Relaxed structures: P4/nmm WO3(001) on I4/mmm Ca2ZnN2(001)

1 cell of WO3(001) on 2 of Ca2ZnN2(001), with [010] along [1-10]; the film is strained by −5.0% and −5.0% in the plane and +4.6% along its normal. The learned potential PET-MAD placed the film on the substrate, for up to three pairs of terminations. DFT then relaxed up to 6 Å on each side of the interface, with the rest of the substrate held and the rest of the film rigid, and the same atoms of each slab alone.

The interface (16 Ca, 16 N, 36 O, 12 W and 8 Zn atoms), relaxed in r2SCAN+rVV10:
88
Lattice="3.5633 3.5633 0 -3.5633 3.5633 0 0 0 64" pbc="T T F"
Ca 0.001 0.002 6.829
Ca 0.001 3.565 6.829
N -1.784 1.784 7.071
N 1.78 1.784 7.071
Zn -1.78 1.784 8.897
Zn 1.783 1.784 8.897
N -1.779 1.78 10.717
N -1.779 5.343 10.717
Ca -3.563 3.562 10.92
Ca 0 3.562 10.92
Ca -1.782 1.782 13.086
Ca 1.782 1.782 13.086
N 0 0 13.299
N 0 3.563 13.299
Zn 0 0 15.125
Zn 0 3.563 15.125
N 0 0 16.952
N 0 3.563 16.952
Ca -1.782 1.782 17.164
Ca 1.782 1.782 17.164
Ca 0 0 19.351
Ca 0 3.563 19.351
N -1.782 1.782 19.564
N 1.782 1.782 19.564
Zn -1.782 1.782 21.39
Zn 1.782 1.782 21.39
N -1.782 1.782 23.216
N 1.782 1.782 23.216
Ca 0 0 23.429
Ca 0 3.563 23.429
Ca -1.78 1.78 25.616
Ca -1.78 5.343 25.621
N -3.562 3.563 25.805
N 0.001 3.563 25.805
Zn -3.556 3.557 27.633
Zn 0.007 3.555 27.633
N -3.549 3.548 29.436
N 0.015 3.547 29.436
Ca -1.767 5.33 29.847
Ca 1.794 5.331 29.796
O -1.729 5.307 32.133
W -1.73 5.303 33.867
O 0.019 1.338 34.199
O -1.329 3.488 34.198
O 1.432 3.553 34.203
O 0.084 5.704 34.204
W -1.729 1.739 34.748
O -1.731 5.301 36.254
O -1.727 1.739 36.465
W -1.732 5.299 37.995
O 0.054 1.32 38.386
O -1.322 3.518 38.388
O 1.436 3.519 38.389
O 0.056 5.7 38.39
W -1.73 1.739 38.761
O -1.72 5.295 40.375
O -1.73 1.737 40.49
W -1.731 5.299 42.106
O 0.054 1.32 42.488
O -1.322 3.518 42.49
O 1.436 3.519 42.491
O 0.056 5.7 42.493
W -1.73 1.739 42.863
O -1.72 5.295 44.477
O -1.73 1.737 44.592
W -1.731 5.299 46.209
O 0.054 1.32 46.591
O -1.322 3.518 46.593
O 1.436 3.519 46.594
O 0.056 5.7 46.595
W -1.73 1.739 46.966
O -1.72 5.295 48.58
O -1.73 1.737 48.695
W -1.731 5.299 50.311
O 0.054 1.32 50.693
O -1.322 3.518 50.695
O 1.436 3.519 50.696
O 0.056 5.7 50.697
W -1.73 1.739 51.068
O -1.726 1.74 52.795
O -1.727 5.302 52.754
W -1.725 5.299 54.464
O 0.086 1.332 54.97
O -1.318 3.545 54.962
O 1.437 3.49 54.972
O 0.029 5.703 54.97
W -1.724 1.737 55.352
O -1.722 1.747 57.037

The strained slab of P4/nmm WO3(001) alone (36 O and 12 W atoms), relaxed in r2SCAN+rVV10:
48
Lattice="3.5633 3.5633 0 -3.5633 3.5633 0 0 0 38.4" pbc="T T F"
O -1.731 5.293 6.8
W -1.725 5.297 8.486
O 0.024 1.308 8.87
O -1.3 3.482 8.863
O 1.413 3.548 8.862
O 0.09 5.72 8.855
W -1.725 1.733 9.37
O -1.722 5.296 10.935
O -1.729 1.735 11.091
W -1.728 5.295 12.663
O 0.058 1.316 13.054
O -1.318 3.513 13.056
O 1.44 3.514 13.056
O 0.06 5.695 13.058
W -1.726 1.734 13.429
O -1.716 5.29 15.043
O -1.726 1.733 15.158
W -1.727 5.294 16.774
O 0.058 1.316 17.156
O -1.318 3.513 17.158
O 1.44 3.514 17.159
O 0.06 5.695 17.16
W -1.726 1.734 17.531
O -1.716 5.29 19.145
O -1.726 1.733 19.26
W -1.727 5.294 20.876
O 0.058 1.316 21.258
O -1.318 3.513 21.26
O 1.44 3.514 21.261
O 0.06 5.695 21.263
W -1.726 1.734 21.634
O -1.716 5.29 23.247
O -1.726 1.733 23.363
W -1.727 5.294 24.979
O 0.058 1.316 25.361
O -1.318 3.513 25.363
O 1.44 3.514 25.364
O 0.06 5.695 25.365
W -1.726 1.734 25.736
O -1.723 5.298 27.422
O -1.723 1.736 27.463
W -1.721 5.294 29.132
O 0.09 1.327 29.637
O -1.314 3.541 29.63
O 1.441 3.485 29.64
O 0.033 5.698 29.637
W -1.72 1.732 30.02
O -1.718 1.743 31.704
